Relaxed structures: Y(0001) on Ti-ended Ti2AlC(0001) (211 MAX structure)

The metal film is strained to fit the substrate, and the learned potential PET-MAD placed it. DFT then relaxed the substrate's upper half and the film's two nearest planes, with the rest of the film rigid.

The substrate's slab alone (26 Al, 26 C and 52 Ti atoms), relaxed in r2SCAN+rVV10:
104
Lattice="3.0494 -10.5635 0 10.673 -2.6409 0 0 0 33.8589" pbc="T T F"
Al 7.623 -11.444 5.5
Al 10.673 -11.444 5.5
Al 3.049 -8.803 5.5
Al 6.098 -8.803 5.5
Al 9.148 -8.803 5.5
Al 12.197 -8.803 5.5
Al 4.574 -6.162 5.5
Al 7.623 -6.162 5.5
Al 10.673 -6.162 5.5
Al 3.049 -3.521 5.5
Al 6.099 -3.521 5.5
Al 9.148 -3.521 5.5
Al 1.524 -0.88 5.5
Ti 12.197 -12.324 7.73
Ti 4.574 -9.683 7.73
Ti 7.623 -9.683 7.73
Ti 10.672 -9.683 7.73
Ti 3.049 -7.043 7.73
Ti 6.098 -7.043 7.73
Ti 9.148 -7.043 7.73
Ti 1.524 -4.402 7.73
Ti 4.574 -4.402 7.73
Ti 7.623 -4.402 7.73
Ti 10.672 -4.402 7.73
Ti 3.049 -1.761 7.73
Ti 6.098 -1.761 7.73
C 6.098 -10.564 8.892
C 9.148 -10.564 8.892
C 12.197 -10.564 8.892
C 4.574 -7.923 8.892
C 7.623 -7.923 8.892
C 10.673 -7.923 8.892
C 3.049 -5.282 8.892
C 6.098 -5.282 8.892
C 9.148 -5.282 8.892
C 1.524 -2.641 8.892
C 4.574 -2.641 8.892
C 7.623 -2.641 8.892
C 0 0 8.892
Ti 7.624 -11.444 10.03
Ti 10.673 -11.444 10.03
Ti 3.049 -8.803 10.03
Ti 6.099 -8.803 10.03
Ti 9.148 -8.803 10.03
Ti 12.198 -8.803 10.03
Ti 4.574 -6.162 10.03
Ti 7.624 -6.162 10.03
Ti 10.673 -6.162 10.03
Ti 3.049 -3.521 10.03
Ti 6.099 -3.521 10.03
Ti 9.148 -3.521 10.03
Ti 1.525 -0.88 10.03
Al 12.198 -12.324 12.305
Al 4.574 -9.683 12.305
Al 7.624 -9.683 12.305
Al 10.673 -9.683 12.305
Al 3.049 -7.042 12.305
Al 6.099 -7.042 12.305
Al 9.148 -7.042 12.305
Al 1.525 -4.401 12.305
Al 4.574 -4.401 12.305
Al 7.624 -4.401 12.305
Al 10.673 -4.401 12.305
Al 3.049 -1.761 12.305
Al 6.099 -1.761 12.305
Ti 7.623 -11.443 14.572
Ti 10.672 -11.443 14.572
Ti 3.049 -8.802 14.572
Ti 6.098 -8.802 14.572
Ti 9.148 -8.802 14.572
Ti 12.197 -8.802 14.572
Ti 4.573 -6.161 14.572
Ti 7.623 -6.161 14.572
Ti 10.672 -6.161 14.572
Ti 3.049 -3.52 14.572
Ti 6.098 -3.52 14.572
Ti 9.148 -3.52 14.572
Ti 1.524 -0.88 14.572
C 6.098 -10.563 15.747
C 9.148 -10.563 15.747
C 12.197 -10.563 15.747
C 4.574 -7.922 15.747
C 7.623 -7.922 15.747
C 10.672 -7.922 15.747
C 3.049 -5.281 15.747
C 6.098 -5.281 15.747
C 9.148 -5.281 15.747
C 1.524 -2.641 15.747
C 4.574 -2.641 15.747
C 7.623 -2.641 15.747
C -0.001 0 15.747
Ti 12.197 -12.324 16.864
Ti 4.574 -9.683 16.864
Ti 7.623 -9.683 16.864
Ti 10.672 -9.683 16.864
Ti 3.049 -7.042 16.864
Ti 6.098 -7.042 16.864
Ti 9.148 -7.042 16.864
Ti 1.524 -4.401 16.864
Ti 4.574 -4.401 16.864
Ti 7.623 -4.401 16.864
Ti 10.672 -4.401 16.864
Ti 3.049 -1.761 16.864
Ti 6.098 -1.761 16.864

The strained film alone (36 Y atoms), relaxed in r2SCAN+rVV10:
36
Lattice="3.0494 -10.5635 0 10.673 -2.6409 0 0 0 33.8589" pbc="T T F"
Y 12.082 -11.901 19.169
Y 8.525 -11.021 19.169
Y 4.967 -10.14 19.169
Y 11.066 -8.38 19.169
Y 7.508 -7.499 19.169
Y 3.951 -6.619 19.169
Y 10.05 -4.859 19.169
Y 6.492 -3.978 19.169
Y 2.934 -3.098 19.169
Y 10.56 -10.426 21.922
Y 7.002 -9.546 21.922
Y 3.445 -8.665 21.922
Y 9.543 -6.905 21.922
Y 5.986 -6.024 21.922
Y 2.428 -5.144 21.922
Y 8.527 -3.384 21.922
Y 4.969 -2.503 21.922
Y 1.412 -1.623 21.922
Y 12.082 -11.894 24.805
Y 8.525 -11.014 24.805
Y 4.967 -10.133 24.805
Y 11.066 -8.373 24.805
Y 7.508 -7.492 24.805
Y 3.951 -6.612 24.805
Y 10.049 -4.852 24.805
Y 6.492 -3.971 24.805
Y 2.934 -3.091 24.805
Y 10.558 -10.427 27.647
Y 7 -9.546 27.647
Y 3.442 -8.666 27.647
Y 9.541 -6.906 27.647
Y 5.984 -6.025 27.647
Y 2.426 -5.145 27.647
Y 8.525 -3.384 27.647
Y 4.967 -2.504 27.647
Y 1.409 -1.624 27.647
